Relaxed structures from a DFT study of the L12 Al3Sc(111) / 4 atomic planes of W2N (fcc metal with ordered N in half of its octahedral holes)(001) / L12 Al3Sc(111) junction

They can include metastable forms and reference structures, such as a clean host or a free molecule. Learned potentials proposed many of the starting structures, and made any amorphous part.

The stack (90 Al, 20 N, 30 Sc and 40 W atoms), relaxed in r2SCAN under constraints:
180
Lattice="5.8744 0 0 -2.9372 15.0639 0 0 0 43" pbc="T T F"
Al 1.469 0.841 6.5
Al 4.406 0.841 6.5
Sc 0 3.351 6.5
Al 2.937 3.351 6.5
Al 1.469 5.862 6.5
Al 4.406 5.862 6.5
Al 0 8.372 6.5
Sc 2.937 8.372 6.5
Al -1.469 10.883 6.5
Al 1.469 10.883 6.5
Sc 0 13.394 6.5
Al 2.937 13.394 6.5
Al 0 1.677 8.85
Sc 2.937 1.677 8.85
Al 1.469 4.187 8.85
Al 4.406 4.187 8.85
Sc 0 6.698 8.85
Al 2.937 6.698 8.85
Al -1.469 9.209 8.85
Al 1.469 9.209 8.85
Al 0 11.719 8.85
Sc 2.937 11.719 8.85
Al -1.469 14.23 8.85
Al 1.469 14.23 8.85
Sc 0 0.016 11.215
Al 2.938 0.015 11.192
Al 1.47 2.53 11.199
Al 4.408 2.53 11.204
Al 0.003 5.048 11.23
Al -1.466 7.523 11.243
Al 1.467 7.522 11.243
Sc 0.001 10.021 11.232
Al 2.938 10.012 11.216
Al -1.467 12.545 11.18
Al 1.468 12.543 11.179
Sc 2.939 5.024 11.284
Al 1.466 0.862 13.548
Sc 0.007 3.386 13.545
Al -1.452 10.859 13.544
Al 1.463 10.86 13.537
Sc 0.007 13.375 13.49
Al 2.936 13.384 13.493
Al 4.421 0.86 13.562
Sc 2.937 8.349 13.637
Al 2.943 3.365 13.671
Al 1.473 5.866 13.668
Al 4.398 5.865 13.681
Al 0.003 8.389 13.671
Al -1.501 14.218 15.704
Sc 2.941 11.807 15.841
Al 1.504 14.218 15.763
Sc 2.929 1.514 15.944
Al -0.003 11.745 15.929
Al 0.006 1.676 15.985
Al 4.446 4.045 16.015
Al 1.437 4.05 15.996
Al -1.437 9.325 15.987
Al 1.458 9.318 16
Sc 0.008 6.704 16.089
Al 2.941 6.744 16.44
W 1.425 11.144 18.19
N 0.007 6.701 18.308
W -1.445 11.155 18.317
N -0.013 0.675 18.377
W 4.468 2.242 18.372
W 1.465 2.271 18.436
W -1.483 8.149 18.446
W -1.479 14.304 18.382
W 4.358 5.188 18.512
W 1.508 5.266 18.46
W 1.523 8.224 18.525
N -0.006 12.748 18.456
W 1.436 14.239 18.48
N 2.931 3.709 18.575
N 2.945 9.711 18.585
W 2.906 12.753 20.114
W 2.946 0.693 20.181
W -0.008 3.719 20.232
W 0.022 9.717 20.168
W 2.947 6.706 20.326
W 0.004 6.7 20.426
N 1.484 11.228 20.422
W -0.001 0.665 20.468
W 0.003 12.749 20.545
N -1.468 14.227 20.534
N 4.405 2.195 20.566
W 2.958 3.71 20.641
N 1.465 5.193 20.621
N -1.445 8.23 20.585
W 2.941 9.7 20.633
N 2.95 0.677 22.344
W 1.477 8.235 22.279
N -0.011 9.705 22.326
N 2.954 12.742 22.29
W 1.46 14.226 22.269
W 1.482 2.207 22.443
N 0.012 3.708 22.376
W 4.415 5.186 22.365
N 2.934 6.708 22.489
W -1.46 11.236 22.485
W 1.471 11.229 22.585
W 4.409 2.178 22.729
W -1.478 8.218 22.743
W -1.448 14.217 22.678
W 1.512 5.182 22.798
N 1.473 8.225 24.326
N 1.487 14.227 24.335
W 2.982 3.697 24.43
W 2.896 9.712 24.385
W 0.061 12.748 24.399
W 0.016 0.6 24.474
W 2.887 0.63 24.538
N 1.494 2.197 24.534
W 0.023 3.631 24.529
N 4.424 5.187 24.454
W 0.027 9.787 24.464
W 2.91 12.67 24.451
W -0.012 6.78 24.594
N -1.463 11.235 24.603
W 2.993 6.792 24.721
Al 1.477 11.193 26.472
Sc -1.465 11.233 26.822
Al 1.476 1.198 26.925
Al -0.019 8.613 26.924
Al 2.961 8.619 26.912
Al -0.028 13.893 26.895
Al 2.981 13.888 26.915
Sc 4.427 1.36 26.966
Al 4.421 6.193 26.983
Al 2.915 3.721 27.149
Sc 1.477 6.131 27.071
Al 0.045 3.721 27.207
Al -1.459 9.549 29.241
Al 0.02 12.073 29.23
Al 2.945 12.072 29.244
Al 1.475 14.573 29.24
Al 2.935 2.014 29.349
Sc 1.481 9.589 29.274
Al 0.015 2.012 29.363
Al 1.483 4.554 29.419
Sc 4.411 4.563 29.422
Al -0.004 7.079 29.368
Al 2.956 7.078 29.375
Sc -1.463 14.552 29.366
Sc 1.479 12.915 31.628
Al 0.011 0.345 31.712
Al 2.948 0.345 31.708
Sc 1.481 2.859 31.696
Al 4.418 2.86 31.72
Al 0.01 5.393 31.732
Al 2.95 5.395 31.733
Sc -1.457 7.917 31.68
Al 1.48 7.926 31.696
Al 0.01 10.416 31.668
Al 2.951 10.416 31.669
Al -1.459 12.891 31.681
Al 1.481 1.198 34.062
Sc 4.418 1.198 34.062
Al 0.012 3.709 34.062
Al 2.949 3.709 34.062
Sc 1.481 6.22 34.062
Al 4.418 6.22 34.062
Al 0.012 8.73 34.062
Al 2.949 8.73 34.062
Sc -1.456 11.241 34.062
Al 1.481 11.241 34.062
Al 0.012 13.752 34.062
Al 2.949 13.752 34.062
Al 0.012 2.035 36.412
Al 2.949 2.035 36.412
Al 1.481 4.545 36.412
Sc 4.418 4.545 36.412
Al 0.012 7.056 36.412
Al 2.949 7.056 36.412
Al -1.456 9.566 36.412
Sc 1.481 9.566 36.412
Al 0.012 12.077 36.412
Al 2.949 12.077 36.412
Sc -1.456 14.588 36.412
Al 1.481 14.588 36.412

One of the parted halves (45 Al, 20 N, 15 Sc and 40 W atoms), relaxed in r2SCAN with the first 24 atoms held:
120
Lattice="5.8744 0 0 -2.9372 15.0639 0 0 0 43" pbc="T T F"
Al 1.469 0.841 6.5
Al 4.406 0.841 6.5
Sc 0 3.351 6.5
Al 2.937 3.351 6.5
Al 1.469 5.862 6.5
Al 4.406 5.862 6.5
Al 0 8.372 6.5
Sc 2.937 8.372 6.5
Al -1.469 10.883 6.5
Al 1.469 10.883 6.5
Sc 0 13.394 6.5
Al 2.937 13.394 6.5
Al 0 1.677 8.85
Sc 2.937 1.677 8.85
Al 1.469 4.187 8.85
Al 4.406 4.187 8.85
Sc 0 6.698 8.85
Al 2.937 6.698 8.85
Al -1.469 9.209 8.85
Al 1.469 9.209 8.85
Al 0 11.719 8.85
Sc 2.937 11.719 8.85
Al -1.469 14.23 8.85
Al 1.469 14.23 8.85
Al 1.477 2.5 11.175
Al 4.403 2.498 11.175
Al 0.005 5.04 11.187
Sc 2.944 5.038 11.206
Al -1.465 7.553 11.205
Al 1.476 7.555 11.201
Al 2.943 10.064 11.232
Al -1.468 12.55 11.241
Al 1.476 12.55 11.238
Al 0.004 15.052 11.231
Sc 0.006 10.043 11.281
Sc -2.934 15.052 11.256
Sc -0.001 3.309 13.459
Al 2.945 3.327 13.481
Al 1.484 5.886 13.528
Al 1.466 0.826 13.595
Al 4.412 0.824 13.601
Al 4.4 5.882 13.552
Sc 2.949 8.399 13.566
Al 1.487 10.889 13.645
Sc 0.014 13.383 13.625
Al 0.008 8.37 13.669
Al -1.454 10.885 13.655
Al 2.946 13.414 13.672
Al 1.516 4.197 15.61
Al 4.382 4.192 15.658
Sc 2.923 1.832 15.974
Sc 0.036 6.526 15.99
Al -1.422 9.081 16.009
Al 1.478 9.076 15.967
Al -1.461 14.345 15.982
Al 1.436 14.33 16.021
Al 0.001 1.835 16.093
Al 2.956 6.603 16.077
Sc 2.944 11.716 16.06
Al 0.006 11.723 16.212
N 2.936 2.63 18.189
N 0.02 5.721 18.18
W 1.474 4.177 18.275
N 0.008 11.718 18.313
W 4.418 1.109 18.381
W 4.416 4.17 18.377
W 4.413 7.225 18.393
W 1.44 10.253 18.409
W -1.45 13.152 18.422
W 1.447 1.083 18.471
W 1.512 7.256 18.484
N 2.936 8.736 18.514
W -1.495 10.186 18.516
W 1.519 13.219 18.532
N 2.954 14.673 18.533
W 0.01 2.708 20.098
W 2.947 5.638 20.103
W 0.008 8.702 20.192
W 2.947 11.695 20.212
W 0.007 14.706 20.194
W 2.962 2.635 20.314
W -0.003 5.703 20.315
W 0.007 11.703 20.446
N 4.42 1.172 20.536
N 1.481 4.169 20.493
N 4.416 7.167 20.549
W 2.965 8.681 20.579
N 1.484 10.185 20.576
N -1.462 13.215 20.584
W 2.937 14.722 20.587
N 0.006 2.681 22.308
N 2.956 5.659 22.311
W 4.418 4.168 22.44
N 0.017 8.672 22.382
N 2.948 11.701 22.395
N 0.006 14.732 22.382
W 1.475 1.18 22.469
W 1.485 7.162 22.466
W -1.455 10.189 22.505
W 1.477 13.215 22.502
W 4.436 1.153 22.698
W 1.483 4.167 22.667
W 4.398 7.19 22.704
W 1.485 10.187 22.726
W -1.462 13.215 22.729
W 2.957 2.684 24.324
W 0.007 5.654 24.323
W 0.033 2.669 24.393
W 2.928 5.671 24.394
W -0.001 8.683 24.434
W 2.949 8.678 24.356
W 0.011 11.701 24.373
W 0.026 14.72 24.434
W 2.95 14.726 24.354
W 2.948 11.702 24.45
N 1.491 1.162 24.716
N 4.419 4.17 24.688
N 1.471 7.178 24.718
N -1.464 10.189 24.757
N 1.487 13.213 24.754

One of the parted halves (45 Al and 15 Sc atoms), relaxed in r2SCAN with the first 24 atoms held:
60
Lattice="5.8744 0 0 -2.9372 15.0639 0 0 0 43" pbc="T T F"
Al 0.001 1.668 33.988
Al 2.938 1.668 33.988
Sc 1.469 4.179 33.988
Al 4.407 4.179 33.988
Al 0.001 6.689 33.988
Al 2.938 6.689 33.988
Sc -1.468 9.2 33.988
Al 1.469 9.2 33.988
Al 0.001 11.711 33.988
Al 2.938 11.711 33.988
Al -1.468 14.221 33.988
Sc 1.469 14.221 33.988
Sc 1.469 0.832 36.339
Al 4.407 0.832 36.339
Al 0.001 3.342 36.339
Al 2.938 3.342 36.339
Al 1.469 5.853 36.339
Sc 4.407 5.853 36.339
Al 0.001 8.364 36.339
Al 2.938 8.364 36.339
Al -1.468 10.874 36.339
Sc 1.469 10.874 36.339
Al 0.001 13.385 36.339
Al 2.938 13.385 36.339
Al -0.033 1.681 26.804
Al 2.977 1.678 26.799
Al 4.413 4.14 26.795
Al 0.04 6.699 26.799
Al 2.904 6.702 26.805
Al 1.475 9.161 26.795
Al -0.034 11.724 26.804
Al 2.978 11.721 26.799
Al -1.461 14.183 26.795
Sc 1.473 4.17 26.948
Sc -1.465 9.191 26.948
Sc 1.473 14.213 26.948
Al 4.408 0.855 29.232
Al -0.025 3.323 29.231
Al 2.967 3.324 29.231
Al 1.471 5.877 29.232
Al 0.029 8.345 29.231
Al 2.912 8.345 29.231
Al -1.466 10.898 29.232
Al -0.025 13.366 29.231
Al 2.967 13.367 29.231
Sc 1.471 0.827 29.281
Sc 4.408 5.848 29.281
Sc 1.471 10.869 29.28
Al 1.47 2.507 31.622
Sc 4.407 2.503 31.614
Al 0.005 5.012 31.622
Al 2.935 5.011 31.622
Al -1.467 7.528 31.622
Sc 1.47 7.524 31.615
Al -0.003 10.032 31.622
Al 2.943 10.033 31.622
Sc -1.467 12.546 31.615
Al 1.47 12.55 31.622
Al 0.005 15.054 31.622
Al 2.934 15.054 31.622
